Relaxed structures from a DFT study of these cases:
- an O vacancy with added H near the interface of amorphous SiO2 on amorphous InGaZnO4 (model 2)
- an O vacancy near the interface of amorphous SiO2 on amorphous InGaZnO4 (model 2)

They can include metastable forms and reference structures, such as a clean host or a free molecule. Learned potentials proposed many of the starting structures, and made any amorphous part.

A periodic cell (Ga20HIn20O149Si35Zn20, charge +3), relaxed in r2SCAN:
245
Lattice="11 0 0 0 11 0 0 0 26.7144" pbc="T T T"
In 10.893 9.001 0.144
Zn 8.945 1.198 0.221
O 3.518 9.12 0.162
O 6.889 1.49 0.282
Zn 10.772 3.472 0.427
O 7.185 4.01 0.449
O 6.749 6.856 0.726
Zn 5.745 0.086 0.816
O 6.774 9.486 0.809
O 9.678 10.614 1.025
Ga 2.457 10.562 1.089
Zn 2.62 7.631 1.192
O 9.623 7.909 1.514
Zn 2.408 2.532 1.634
O 4.123 0.197 1.727
O 9.437 2.537 1.735
O 3.932 6.359 1.694
O 1.056 4.032 1.804
O 1.418 9.187 1.832
H 10.087 4.887 1.957
O 1.538 0.895 2.189
In 8.37 9.421 2.286
Zn 10.48 0.825 2.451
In 7.8 3.61 2.492
In 5.726 6.687 2.585
O 9.701 5 2.842
Zn 10.489 6.946 2.847
O 3.456 3.413 2.932
In 2.807 5.329 3.128
O 1.39 6.875 3.095
Ga 4.478 10.46 3.404
O 6.552 2.338 3.51
O 7.071 5.301 3.51
O 7.219 7.986 3.496
In 0.183 3.643 3.641
O 8.848 10.998 3.581
Ga 1.66 8.666 3.658
O 3.551 8.884 3.708
O 6.28 10.504 3.674
Zn 4.713 2.578 4.085
Zn 1.816 0.88 4.28
O 0.057 1.758 4.285
O 4.442 6.313 4.39
O 3.782 0.769 4.487
Ga 7.29 0.939 4.459
Ga 8.034 6.59 4.492
O 0.879 10.054 4.638
O 9.791 7.076 4.697
O 1.346 4.673 5.131
Zn 6.763 9.148 5.084
Zn 9.982 0.104 5.197
Ga 3.753 7.819 5.399
O 4.217 3.721 5.627
O 1.868 7.822 5.607
O 8.63 1.521 5.664
Ga 5.236 5.273 5.784
O 6.834 6.824 5.99
O 5.008 9.091 6.007
O 8.298 9.692 6.136
O 6.177 0.998 6.224
In 0.195 6.372 6.163
O 2.288 1.766 6.341
Ga 2.479 3.612 6.257
O 6.697 4.317 6.439
In 4.207 0.241 6.519
Ga 1.081 9.503 6.478
O 9.377 5.143 6.557
In 9.232 3.108 6.741
O 4.224 6.524 6.945
O 10.913 10.977 6.944
Zn 6.202 2.669 7.338
Ga 7.713 5.691 7.285
O 2.658 9.993 7.276
Zn 7.809 0.348 7.362
Zn 5.754 7.863 7.418
O 10.869 8.324 7.402
Ga 0.918 1.357 7.56
O 0.085 3.027 7.599
Ga 9.042 8.812 7.573
O 2.704 4.152 8.027
O 1.067 6.099 8.114
O 8.043 2.228 8.235
O 8.368 7.23 8.222
Ga 3.043 6.065 8.361
O 4.502 0.618 8.585
O 8.345 10.029 8.815
Zn 3.395 2.5 8.928
Zn 0.643 4.352 8.928
O 5.391 3.07 9.023
O 7.28 5.158 9.042
O 5.475 8.686 9.036
O 1.761 1.362 9.173
Ga 0.673 7.827 9.202
In 3.608 9.706 9.152
O 2.602 7.733 9.36
O 4.269 5.804 9.771
Ga 8.795 6.094 9.822
Ga 8.644 2.658 9.948
Ga 5.724 4.643 9.926
O 0.498 9.563 10.001
O 10.018 1.439 10.108
Zn 9.778 10.505 10.101
O 9.513 4.323 10.238
O 10.38 7.036 10.217
In 7.001 8.876 10.415
In 5.327 1.328 10.478
Ga 0.726 1.894 10.583
O 1.094 3.752 10.806
O 3.719 2.575 10.891
O 3.507 10.534 11.038
O 7.917 7.046 11.148
O 7.367 2.077 11.157
Ga 3.821 6.998 11.181
O 6.082 10.583 11.319
O 8.707 9.674 11.577
Ga 2.783 3.84 11.717
O 5.963 4.703 11.738
In 1.588 10.052 11.711
O 5.388 7.849 11.879
Zn 10.549 4.601 11.967
O 0.935 1.033 12.151
O 3.08 5.603 12.237
O 2.74 8.177 12.173
In 9.697 7.888 12.257
In 7.543 0.283 12.585
Zn 6.95 3.344 12.713
O 10.834 6.248 12.825
In 6.761 6.345 12.801
In 4.392 9.6 12.777
Zn 1.518 6.985 13.164
O 0.364 8.995 13.256
O 6.13 1.837 13.511
O 2.564 3.37 13.464
O 8.126 4.693 13.522
O 10.363 3.413 13.616
O 9.037 0.678 13.825
O 8.216 7.525 13.818
O 2.511 10.376 13.765
In 0.942 2.044 13.951
O 5.702 10.454 14.127
In 3.49 5.01 14.307
O 5.304 6.169 14.377
Si 1.185 9.785 14.458
Si 9.198 4.049 14.593
Si 5.618 0.95 14.782
O 0.222 0.013 14.948
O 2.2 6.463 15.061
Si 9.576 10.928 15.122
O 4.15 1.41 15.29
O 9.017 9.44 15.3
O 8.308 2.962 15.396
Si 8.199 8.059 15.351
O 4.053 8.196 15.563
Si 5.325 7.19 15.678
O 1.453 8.86 15.737
O 1.653 2.394 15.78
O 9.87 4.962 15.765
O 6.623 8.111 15.751
O 6.642 1.069 16.035
Si 2.555 7.728 16.043
O 3.903 3.901 16.138
Si 3.178 2.333 16.184
O 9.251 0.739 16.466
Si 8.028 1.788 16.47
O 8.87 7.182 16.502
O 5.104 6.165 16.912
Si 9.401 5.785 17.092
Si 4.663 4.692 17.407
O 2.596 7.507 17.621
O 3.185 1.92 17.73
O 5.923 3.821 17.82
O 8.235 5.006 17.897
O 8.011 2.353 17.97
O 10.548 6.142 18.17
O 0.74 0.766 18.427
Si 7.406 3.749 18.473
O 3.608 4.81 18.595
Si 2.007 1.752 18.824
Si 2.586 7.913 19.192
O 1.371 3.17 19.269
O 9.822 9.785 19.276
O 2.993 9.448 19.477
Si 10.835 0.042 19.576
Si 10.851 6.554 19.715
O 1.126 7.536 19.746
O 2.848 1.07 20.034
O 3.645 7.018 20.001
O 7.344 3.702 20.075
Si 3.779 5.424 20.095
O 9.92 1.133 20.381
O 0.122 5.165 20.526
O 9.691 7.432 20.452
O 5.253 5.168 20.613
Si 9.27 8.988 20.62
O 0.927 10.461 20.64
Si 2.524 10.575 20.553
Si 1.245 4 20.651
O 2.657 4.718 21.009
O 7.677 9.034 20.994
Si 6.521 4.445 21.244
Si 9.369 0.592 21.811
O 0.952 2.912 21.814
O 7.477 5.594 21.838
O 7.748 0.536 21.938
O 9.786 9.975 21.876
O 3.135 10.433 22.023
Si 7.211 10.01 22.229
O 5.971 3.385 22.33
O 5.62 9.896 22.321
O 9.994 1.534 22.968
Si 4.376 10.65 23
Si 0.408 2.295 23.18
Si 8.224 5.927 23.206
O 4.821 1.18 23.272
O 9.539 4.968 23.332
O 8.888 7.411 23.302
Si 5.293 2.679 23.582
O 7.772 9.684 23.745
O 1.351 1.246 24.01
O 3.944 3.42 24.171
O 0.394 3.506 24.267
O 0.814 6.063 24.311
Si 8.852 8.645 24.348
Si 10.676 4.923 24.445
O 7.234 5.626 24.434
O 3.952 10.011 24.429
O 6.401 2.747 24.791
O 3.096 7.446 24.811
O 10.228 9.187 24.929
Si 1.964 6.432 25.389
Si 3.958 8.71 25.37
O 5.514 8.24 25.476
Si 1.166 1.26 25.619
Si 3.4 3.574 25.675
O 8.122 7.997 25.727
O 2.682 5.009 25.877
O 10.016 4.931 25.991
O 10.728 1.802 26.166
O 2.334 2.38 26.216
In 8.069 5.705 26.242
O 1.468 10.814 26.262
Si 6.262 2.889 26.385
Si 6.712 8.21 26.518
O 1.225 7.175 26.629
O 4.68 3.243 26.684

A periodic cell (Ga20HIn20O149Si35Zn20, net moment 1 μB), relaxed in r2SCAN:
245
Lattice="11 0 0 0 11 0 0 0 26.7144" pbc="T T T"
In 8.459 5.833 0.079
O 3.517 9.05 0.147
In 10.99 9.022 0.077
O 7 1.496 0.203
Zn 9.041 1.185 0.262
Zn 10.747 3.538 0.597
O 7.283 3.999 0.564
O 6.723 6.907 0.718
O 6.781 9.499 0.881
Zn 5.903 0.205 1.008
O 9.748 10.549 1
Ga 2.536 10.514 1.116
Zn 2.615 7.556 1.225
O 9.69 7.771 1.285
Zn 2.321 2.531 1.737
O 3.911 6.261 1.696
O 4.222 0.048 1.796
O 9.524 2.479 1.811
H 9.262 5.348 1.835
O 1.453 9.154 1.83
O 0.993 4.061 2.034
O 1.61 0.83 2.184
In 8.461 9.245 2.246
Zn 10.543 0.724 2.477
Zn 10.558 6.591 2.512
In 7.829 3.413 2.623
In 5.695 6.669 2.553
O 3.554 3.345 2.884
O 1.41 6.818 2.969
In 2.789 5.233 3.176
O 6.551 1.964 3.36
O 7.442 7.664 3.387
O 6.732 5.042 3.53
Ga 4.543 10.244 3.453
O 8.901 10.829 3.528
Ga 1.66 8.549 3.67
In 0.012 3.583 3.81
O 3.563 8.719 3.761
O 6.34 10.189 3.756
Zn 4.739 2.334 3.97
Zn 1.873 0.796 4.313
O 0.111 1.607 4.259
O 9.069 4.148 4.346
Ga 8.248 6.112 4.314
O 4.444 6.209 4.421
O 9.986 6.731 4.446
O 3.831 0.579 4.51
Ga 7.328 0.668 4.456
O 0.896 9.955 4.632
O 1.511 4.621 5.065
Zn 6.904 8.722 5.08
Zn 10.029 0.02 5.174
Ga 5.686 5.018 5.251
O 4.513 3.563 5.54
Ga 3.785 7.661 5.507
O 8.627 1.364 5.641
O 1.854 7.722 5.595
O 7.008 6.579 5.745
O 5.133 8.925 6.035
Ga 2.727 3.583 6.116
In 0.257 6.3 6.129
O 8.365 9.581 6.051
O 6.192 0.908 6.242
O 2.304 1.775 6.257
In 9.037 3.245 6.422
O 6.958 4.163 6.405
In 4.319 0.027 6.524
Ga 1.077 9.448 6.474
O 10.972 10.943 6.942
O 9.509 5.303 7.129
O 4.2 6.607 7.07
O 2.702 9.836 7.239
Zn 7.892 0.386 7.305
Zn 6.139 2.617 7.308
Ga 7.681 5.729 7.299
Ga 0.857 1.47 7.417
O 10.886 3.031 7.435
O 10.824 8.274 7.414
Zn 5.662 7.813 7.627
Ga 8.995 8.79 7.561
O 2.834 4.112 7.865
O 8.046 2.266 8.131
O 1.098 6.078 8.182
O 7.911 7.432 8.232
Ga 3.023 5.949 8.344
O 4.381 0.632 8.577
Zn 0.048 4.484 8.738
Zn 3.329 2.498 8.846
O 8.364 10.091 8.774
O 5.402 3.026 9.032
O 1.654 1.415 9.084
O 7.151 5.205 9.051
Ga 0.654 7.795 9.198
O 5.341 8.809 9.164
In 3.449 9.758 9.2
O 2.572 7.737 9.523
Ga 8.586 2.695 9.82
O 4.157 5.744 9.832
Ga 8.627 6.154 9.797
Ga 5.62 4.609 9.944
O 0.526 9.561 10.023
Zn 9.843 10.55 9.982
O 10.19 7.143 10.091
O 9.947 1.492 10.157
O 9.451 4.39 10.164
In 6.991 8.983 10.361
In 5.198 1.317 10.472
Ga 0.678 1.989 10.51
O 3.644 2.681 10.832
O 1.002 3.829 10.781
O 7.348 2.171 11.115
Ga 3.697 7.11 11.121
O 3.482 10.661 11.086
O 7.837 7.126 11.166
O 6.084 10.648 11.388
O 8.732 9.762 11.517
Ga 2.695 3.962 11.635
O 5.891 4.744 11.768
In 1.55 10.137 11.758
Zn 10.526 4.653 11.911
O 5.291 7.877 11.905
O 0.884 1.119 12.103
O 2.958 5.723 12.233
In 9.638 7.963 12.208
O 2.701 8.308 12.255
In 7.672 0.45 12.43
Zn 6.908 3.396 12.686
O 10.792 6.334 12.73
In 6.671 6.421 12.787
In 4.392 9.672 12.78
Zn 1.46 7.079 13.156
O 0.296 9.064 13.321
O 2.549 3.45 13.406
O 6.197 1.831 13.502
O 8.067 4.752 13.542
O 10.329 3.49 13.612
O 8.173 7.588 13.822
O 2.424 10.513 13.814
O 9.013 0.77 13.861
In 0.939 2.116 13.895
In 3.443 5.093 14.255
O 5.563 10.478 14.255
O 5.268 6.212 14.427
Si 1.127 9.867 14.502
Si 9.162 4.115 14.585
Si 5.607 1.003 14.776
O 0.164 0.081 15.027
O 2.147 6.525 15.072
Si 9.521 0.01 15.158
O 4.152 1.585 15.219
Si 8.166 8.125 15.347
O 8.939 9.528 15.324
O 8.296 3.047 15.447
O 4.02 8.239 15.622
O 1.631 2.506 15.736
O 9.848 5.041 15.749
Si 5.293 7.24 15.716
O 6.601 8.144 15.793
O 1.433 8.934 15.779
O 6.584 1.179 16.076
Si 3.158 2.442 16.136
Si 2.512 7.776 16.059
O 3.865 4.016 16.163
O 9.178 0.804 16.514
Si 7.977 1.88 16.512
O 8.883 7.27 16.501
O 5.094 6.242 16.979
Si 9.393 5.862 17.077
Si 4.645 4.763 17.437
O 2.545 7.514 17.641
O 3.173 1.96 17.665
O 5.911 3.904 17.868
O 8.219 5.103 17.896
O 7.98 2.455 18.021
O 10.553 6.175 18.162
O 0.757 0.779 18.406
Si 7.396 3.865 18.522
O 3.631 4.838 18.665
Si 2.025 1.774 18.78
Si 2.571 7.92 19.208
O 1.398 3.187 19.253
O 9.882 9.772 19.261
O 2.991 9.456 19.475
Si 10.865 0.054 19.565
Si 10.851 6.546 19.72
O 1.123 7.533 19.79
O 2.903 1.088 19.96
O 3.641 7.045 20.028
O 7.372 3.91 20.133
Si 3.789 5.453 20.164
O 9.928 1.137 20.348
O 9.681 7.423 20.442
O 0.119 5.141 20.505
Si 2.568 10.618 20.534
Si 9.293 8.99 20.606
O 0.969 10.525 20.642
Si 1.254 3.985 20.656
O 5.244 5.239 20.756
O 2.644 4.736 21.041
O 7.7 9.058 20.963
Si 6.499 4.466 21.383
Si 9.399 0.594 21.791
O 0.989 2.849 21.777
O 9.825 9.981 21.837
O 7.776 0.549 21.888
O 3.207 10.523 21.987
Si 7.244 10.025 22.218
O 5.905 3.253 22.269
O 7.34 5.502 22.261
O 5.653 9.89 22.318
O 10.045 1.513 22.946
Si 4.414 10.633 23.031
Si 0.471 2.256 23.18
O 4.912 1.118 23.415
O 9.634 4.998 23.373
O 8.835 7.421 23.366
Si 8.279 5.896 23.514
Si 5.342 2.65 23.639
O 7.848 9.747 23.708
O 1.389 1.216 24.039
O 3.984 3.384 24.198
O 0.484 3.482 24.216
O 0.958 6.013 24.244
Si 8.88 8.686 24.38
O 3.892 9.935 24.381
Si 10.796 4.902 24.467
O 6.494 2.849 24.778
O 3.217 7.367 24.788
O 7.595 5.648 24.928
O 10.314 9.191 24.85
Si 2.057 6.391 25.371
O 5.578 8.323 25.439
Si 3.997 8.673 25.373
Si 1.223 1.279 25.667
Si 3.482 3.549 25.728
O 8.163 8.201 25.784
O 2.753 4.979 25.908
O 10.259 4.92 26.017
O 10.806 1.851 26.218
O 2.405 2.373 26.253
O 1.536 10.819 26.277
Si 6.397 2.957 26.399
Si 6.735 8.261 26.532
O 1.285 7.168 26.561
O 4.79 3.233 26.681

A periodic cell (Ga20HIn20O149Si35Zn20, charge +1), relaxed in r2SCAN:
245
Lattice="11 0 0 0 11 0 0 0 26.7144" pbc="T T T"
O 1.375 6.99 0.04
O 6.933 1.274 0.144
In 0.027 9.013 0.084
Zn 8.928 1.016 0.246
O 3.558 9.109 0.164
Zn 10.55 3.375 0.518
O 7.147 3.808 0.502
O 6.713 6.827 0.684
O 6.885 9.382 0.965
O 9.775 10.474 1.027
Zn 5.887 0.001 1.06
Ga 2.508 10.576 1.14
Zn 2.802 7.66 1.306
O 9.894 7.657 1.318
Zn 2.146 2.664 1.644
Zn 0.181 6.261 1.636
H 8.935 5.176 1.705
O 4.191 0.069 1.835
O 9.401 2.359 1.752
O 4.016 6.285 1.755
O 1.499 9.162 1.844
O 0.709 4.253 1.901
O 1.543 0.913 2.137
In 8.656 9.118 2.287
Zn 10.482 0.77 2.497
In 7.843 3.489 2.598
In 5.806 6.725 2.58
O 3.298 3.372 2.93
O 1.488 6.793 3.005
In 2.951 5.351 3.341
O 6.53 2.064 3.364
O 7.513 7.704 3.429
Ga 4.5 10.286 3.504
O 8.903 10.813 3.534
O 6.781 5.094 3.563
Ga 1.594 8.534 3.691
In 0.087 3.731 3.841
O 3.519 8.769 3.803
O 6.303 10.256 3.763
Zn 4.684 2.409 3.873
O 0.12 1.736 4.245
Zn 1.847 0.858 4.261
Ga 7.307 0.732 4.417
O 9.133 4.24 4.351
Ga 8.369 6.184 4.359
O 3.793 0.663 4.5
O 4.532 6.334 4.466
O 0.88 10.003 4.615
O 9.991 6.914 4.686
O 1.546 4.695 5.111
Zn 6.918 8.803 5.079
Zn 10.016 0.06 5.171
Ga 5.756 5.078 5.256
O 4.487 3.688 5.413
Ga 3.789 7.768 5.546
O 8.612 1.417 5.597
O 1.849 7.781 5.622
O 7.029 6.609 5.775
O 5.153 9.013 6.046
Ga 2.762 3.634 6.134
O 8.355 9.651 6.093
O 6.177 0.97 6.248
In 0.25 6.372 6.202
O 2.361 1.825 6.3
In 9.054 3.272 6.416
O 6.972 4.178 6.422
In 4.281 0.145 6.527
Ga 1.077 9.501 6.467
O 10.983 0.006 6.915
O 4.191 6.702 7.09
O 9.507 5.294 7.229
O 2.707 9.892 7.232
Zn 7.885 0.396 7.283
Ga 7.691 5.751 7.322
Ga 0.88 1.514 7.417
Zn 6.195 2.634 7.351
O 10.918 3.075 7.401
O 10.838 8.345 7.461
Zn 5.716 7.864 7.605
Ga 8.999 8.822 7.58
O 2.903 4.17 7.869
O 8.083 2.27 8.129
O 1.099 6.098 8.192
O 7.906 7.468 8.238
Ga 3.032 6.013 8.353
O 4.388 0.66 8.594
Zn 0.002 4.516 8.737
O 8.361 10.117 8.794
Zn 3.334 2.542 8.86
O 5.419 3.047 9.046
O 1.662 1.457 9.085
O 7.145 5.235 9.063
Ga 0.65 7.833 9.219
O 5.353 8.811 9.168
In 3.48 9.77 9.188
O 2.565 7.77 9.513
Ga 8.584 2.692 9.836
O 4.167 5.782 9.835
Ga 8.629 6.157 9.816
Ga 5.616 4.633 9.956
O 0.504 9.583 10.049
Zn 9.822 10.57 10.019
O 10.187 7.15 10.087
O 9.957 1.507 10.16
O 9.44 4.391 10.182
In 6.992 8.986 10.373
In 5.199 1.338 10.486
Ga 0.684 2.005 10.518
O 3.657 2.711 10.835
O 1 3.844 10.782
O 7.34 2.165 11.118
Ga 3.711 7.117 11.136
O 3.481 10.665 11.077
O 7.839 7.132 11.176
O 6.072 10.658 11.376
O 8.713 9.762 11.535
Ga 2.684 3.969 11.648
O 5.895 4.753 11.772
In 1.555 10.147 11.759
Zn 10.522 4.652 11.926
O 5.301 7.889 11.913
O 0.9 1.131 12.104
O 2.967 5.725 12.236
In 9.634 7.971 12.226
O 2.703 8.31 12.241
In 7.632 0.438 12.466
Zn 6.912 3.401 12.69
O 10.793 6.341 12.718
In 6.676 6.423 12.8
In 4.382 9.674 12.783
Zn 1.465 7.074 13.148
O 0.303 9.065 13.307
O 2.539 3.45 13.41
O 6.175 1.846 13.498
O 8.073 4.751 13.533
O 10.33 3.49 13.608
O 9.019 0.752 13.847
O 8.176 7.579 13.829
O 2.436 10.499 13.808
In 0.931 2.114 13.906
O 5.585 10.487 14.226
In 3.446 5.082 14.262
O 5.267 6.205 14.426
Si 1.133 9.859 14.496
Si 9.16 4.11 14.584
Si 5.6 1.006 14.775
O 0.172 0.078 15.01
O 2.141 6.52 15.041
Si 9.529 10.995 15.148
O 4.144 1.57 15.224
O 8.954 9.511 15.317
O 8.293 3.03 15.425
Si 8.165 8.116 15.357
O 4.013 8.229 15.612
O 1.625 2.492 15.743
Si 5.29 7.234 15.716
O 9.837 5.034 15.751
O 6.595 8.145 15.785
O 1.429 8.923 15.77
Si 2.505 7.759 16.042
O 6.59 1.164 16.062
Si 3.151 2.429 16.146
O 3.848 4.008 16.161
O 9.186 0.791 16.499
Si 7.983 1.863 16.496
O 8.867 7.256 16.513
O 5.087 6.233 16.974
Si 9.384 5.847 17.085
Si 4.648 4.749 17.428
O 2.526 7.455 17.613
O 3.172 1.945 17.672
O 5.92 3.876 17.806
O 8.217 5.084 17.907
O 7.992 2.432 18.002
O 10.55 6.158 18.162
O 0.751 0.774 18.409
Si 7.387 3.833 18.498
O 3.659 4.809 18.676
Si 2.027 1.756 18.791
Si 2.565 7.891 19.172
O 1.413 3.172 19.267
O 9.87 9.757 19.259
O 2.963 9.439 19.387
Si 10.855 0.039 19.56
Si 10.853 6.527 19.718
O 1.13 7.506 19.779
O 2.901 1.054 19.968
O 3.65 7.042 19.998
O 7.317 3.835 20.103
Si 3.798 5.452 20.165
O 9.918 1.12 20.348
O 9.694 7.407 20.448
O 0.118 5.124 20.506
Si 2.56 10.566 20.491
Si 9.301 8.972 20.608
O 0.963 10.494 20.626
Si 1.263 3.98 20.66
O 5.248 5.256 20.777
O 2.647 4.743 21.042
O 7.713 9.02 20.986
Si 6.492 4.435 21.359
Si 9.385 0.578 21.789
O 0.997 2.851 21.792
O 9.83 9.971 21.839
O 7.764 0.51 21.913
O 3.221 10.371 21.924
O 7.427 5.449 22.167
O 5.878 3.254 22.274
Si 7.266 9.974 22.25
O 5.682 9.795 22.37
O 10.019 1.523 22.934
Si 4.4 10.54 22.988
Si 0.456 2.239 23.172
O 4.84 1.058 23.294
O 9.696 4.992 23.372
Si 8.311 5.851 23.448
O 8.852 7.382 23.353
Si 5.286 2.568 23.587
O 7.896 9.709 23.737
O 1.346 1.156 24.017
O 3.924 3.278 24.183
O 0.497 3.442 24.246
O 1.012 5.973 24.365
Si 8.918 8.626 24.387
O 3.863 9.871 24.353
Si 10.826 4.874 24.491
O 6.42 2.69 24.753
O 7.537 5.557 24.809
O 3.255 7.313 24.937
O 10.363 9.111 24.857
Si 4.033 8.669 25.402
Si 2.132 6.286 25.488
O 5.624 8.372 25.477
Si 1.133 1.197 25.634
Si 3.441 3.404 25.715
O 8.212 8.113 25.79
O 2.826 4.873 25.977
O 10.234 4.884 26.027
O 10.686 1.718 26.153
O 2.269 2.329 26.25
O 1.503 10.76 26.276
Si 6.306 2.721 26.369
Si 6.796 8.209 26.548
O 4.699 2.961 26.673
In 8.281 5.59 26.694

A periodic cell (Ga20HIn20O149Si35Zn20, charge +3), relaxed in r2SCAN:
245
Lattice="11 0 0 0 11 0 0 0 26.7144" pbc="T T T"
O 4.684 3.137 0.016
In 0.143 9.168 -0.003
O 6.836 1.345 0.223
O 3.46 9.063 0.23
Zn 8.899 0.891 0.34
Zn 10.445 3.287 0.483
O 7.205 3.88 0.523
Zn 5.561 0.06 0.722
O 6.71 6.859 0.785
O 6.623 9.459 0.869
O 9.507 10.132 0.978
H 9.309 7.44 1.169
Zn 0.446 5.947 1.331
Ga 2.409 10.534 1.306
O 9.48 6.563 1.544
Zn 2.882 7.702 1.566
O 9.262 2.325 1.717
Zn 2.188 2.577 1.662
O 3.979 6.119 1.66
O 4.093 0.132 1.846
O 0.755 4.056 1.764
O 1.28 9.109 1.9
O 1.43 0.885 2.224
In 8.076 9.624 2.457
In 7.733 3.51 2.643
Zn 10.475 1.01 2.689
In 5.653 6.821 2.65
O 1.473 6.675 2.842
O 3.154 3.229 3.143
In 2.99 5.27 3.295
O 4.075 8.502 3.279
O 7.609 7.769 3.417
O 6.496 2.122 3.517
O 9.319 4.705 3.545
O 6.619 5.103 3.456
Ga 9.018 6.525 3.521
Ga 4.632 10.227 3.455
O 8.943 0.113 3.556
Ga 0.923 8.327 3.717
In 0.205 3.879 3.831
O 6.465 10.312 3.757
Zn 4.644 2.372 4.032
O 0.137 1.942 4.349
Zn 1.845 0.929 4.364
O 10.369 7.404 4.41
O 3.823 0.52 4.505
O 4.465 6.222 4.469
Ga 7.311 0.86 4.595
O 0.789 10.06 4.605
O 1.601 4.806 5.154
Ga 5.854 5.096 5.206
Zn 6.938 8.691 5.231
Zn 9.985 10.99 5.266
Ga 3.761 7.746 5.355
O 1.881 7.876 5.367
O 4.589 3.669 5.589
O 8.698 1.459 5.727
O 5.044 9.06 5.832
O 8.457 9.615 6.027
O 6.633 6.757 6.076
O 2.366 1.885 6.249
Ga 2.807 3.702 6.199
In 0.357 6.452 6.215
O 6.247 0.972 6.268
O 7.168 4.191 6.26
Ga 1.153 9.596 6.449
In 4.358 0.085 6.538
O 9.576 5.338 6.485
In 9.168 3.25 6.607
O 0.036 0.062 6.949
O 3.893 6.792 6.994
Ga 7.854 5.833 7.143
Zn 6.206 2.773 7.246
O 2.752 9.913 7.256
Zn 7.904 0.462 7.431
O 0.003 8.386 7.402
Ga 0.945 1.554 7.457
Zn 5.535 7.701 7.476
O 10.996 3.131 7.569
Ga 9.159 8.882 7.557
O 2.807 4.19 7.962
O 8.069 2.325 8.206
O 1.074 6.134 8.232
O 8.489 7.303 8.168
Ga 3.011 6.069 8.402
O 4.491 0.659 8.581
O 8.421 10.105 8.756
Zn 3.414 2.546 8.887
O 7.297 5.268 8.897
O 5.505 8.816 8.944
O 5.433 3.14 8.951
Zn 0.423 4.425 8.966
O 1.762 1.454 9.092
In 3.602 9.749 9.192
Ga 0.7 7.879 9.267
O 2.609 7.773 9.55
O 4.312 5.88 9.748
Ga 5.77 4.729 9.837
Ga 8.783 6.18 9.764
Ga 8.674 2.719 9.9
O 0.505 9.623 10.026
O 10.03 1.498 10.12
Zn 9.793 10.57 10.11
O 9.545 4.407 10.169
O 10.362 7.113 10.242
In 5.388 1.42 10.412
In 6.968 8.933 10.392
Ga 0.76 1.924 10.539
O 3.754 2.63 10.847
O 1.091 3.787 10.8
O 7.402 2.138 11.13
O 7.888 7.099 11.104
O 3.481 10.559 11.072
Ga 3.758 7.072 11.163
O 6.078 10.661 11.281
O 8.686 9.72 11.547
Ga 2.795 3.875 11.682
O 6.029 4.75 11.654
O 5.363 7.914 11.838
In 1.576 10.074 11.755
Zn 10.57 4.642 11.964
O 0.943 1.074 12.122
O 3.078 5.637 12.21
In 9.673 7.931 12.244
O 2.743 8.217 12.297
In 7.539 0.339 12.559
Zn 6.959 3.395 12.68
O 10.811 6.289 12.835
In 6.729 6.396 12.76
In 4.373 9.646 12.8
Zn 1.484 7.029 13.207
O 0.33 9.038 13.287
O 2.568 3.396 13.432
O 6.136 1.895 13.501
O 8.113 4.738 13.528
O 10.354 3.45 13.606
O 9.017 0.701 13.829
O 8.184 7.567 13.798
O 2.474 10.446 13.807
In 0.939 2.072 13.922
O 5.699 10.509 14.118
In 3.467 5.037 14.29
O 5.282 6.196 14.361
Si 1.158 9.824 14.489
Si 9.188 4.082 14.588
Si 5.611 1.009 14.768
O 0.19 0.046 14.982
O 2.18 6.473 15.086
Si 9.545 10.955 15.133
O 4.137 1.456 15.274
Si 8.18 8.08 15.34
O 8.988 9.465 15.307
O 8.306 2.992 15.398
O 4.036 8.212 15.586
Si 5.306 7.201 15.675
O 1.632 2.428 15.758
O 9.861 4.979 15.775
O 6.606 8.117 15.754
O 1.438 8.879 15.754
O 6.613 1.13 16.04
Si 2.537 7.742 16.059
Si 3.152 2.356 16.177
O 3.873 3.925 16.15
O 9.209 0.758 16.481
Si 8.007 1.83 16.477
O 8.865 7.202 16.487
O 5.085 6.173 16.909
Si 9.378 5.805 17.093
Si 4.638 4.707 17.415
O 2.572 7.511 17.64
O 3.145 1.913 17.719
O 5.894 3.839 17.851
O 8.196 5.046 17.9
O 7.996 2.395 17.98
O 10.515 6.14 18.194
O 0.727 0.733 18.467
Si 7.383 3.785 18.49
O 3.596 4.817 18.62
Si 1.999 1.725 18.839
Si 2.558 7.898 19.211
O 1.359 3.131 19.316
O 9.827 9.743 19.332
O 2.966 9.431 19.506
Si 10.829 0.014 19.622
Si 10.832 6.525 19.739
O 1.101 7.516 19.772
O 2.862 1.047 20.04
O 3.617 7.01 20.031
O 7.333 3.749 20.1
Si 3.765 5.418 20.123
O 9.895 1.094 20.424
O 0.113 5.133 20.548
O 9.673 7.388 20.503
Si 2.527 10.564 20.584
Si 1.239 3.973 20.688
O 5.235 5.181 20.67
Si 9.263 8.946 20.67
O 0.928 10.474 20.703
O 2.65 4.697 21.038
O 7.672 8.993 21.065
Si 6.486 4.421 21.294
Si 9.366 0.542 21.856
O 0.958 2.899 21.878
O 9.786 9.929 21.923
O 7.746 0.49 22.013
O 7.417 5.521 22.008
O 3.156 10.417 22.049
O 5.902 3.318 22.328
Si 7.216 9.962 22.307
O 5.628 9.837 22.435
O 10.014 1.468 23.013
Si 4.368 10.604 23.067
Si 0.422 2.232 23.223
Si 8.21 5.851 23.349
O 4.818 1.126 23.363
O 9.539 4.902 23.413
O 8.86 7.342 23.405
Si 5.276 2.64 23.622
O 7.799 9.645 23.822
O 1.365 1.185 24.073
O 3.919 3.366 24.228
O 0.376 3.404 24.354
O 0.844 5.966 24.364
Si 8.858 8.589 24.424
Si 10.689 4.839 24.509
O 3.898 9.97 24.492
O 7.285 5.59 24.632
O 6.4 2.754 24.809
O 3.072 7.414 24.868
O 10.302 9.09 24.886
Si 1.996 6.356 25.431
Si 3.936 8.673 25.442
O 5.5 8.22 25.501
Si 1.161 1.228 25.678
Si 3.411 3.512 25.744
O 8.161 8.038 25.865
O 2.697 4.954 25.956
O 10.064 4.875 26.061
O 10.679 1.603 26.237
O 2.288 2.363 26.293
O 1.544 10.788 26.342
Si 6.279 2.807 26.413
In 8.086 5.621 26.462
Si 6.685 8.189 26.563
O 1.214 7.101 26.681
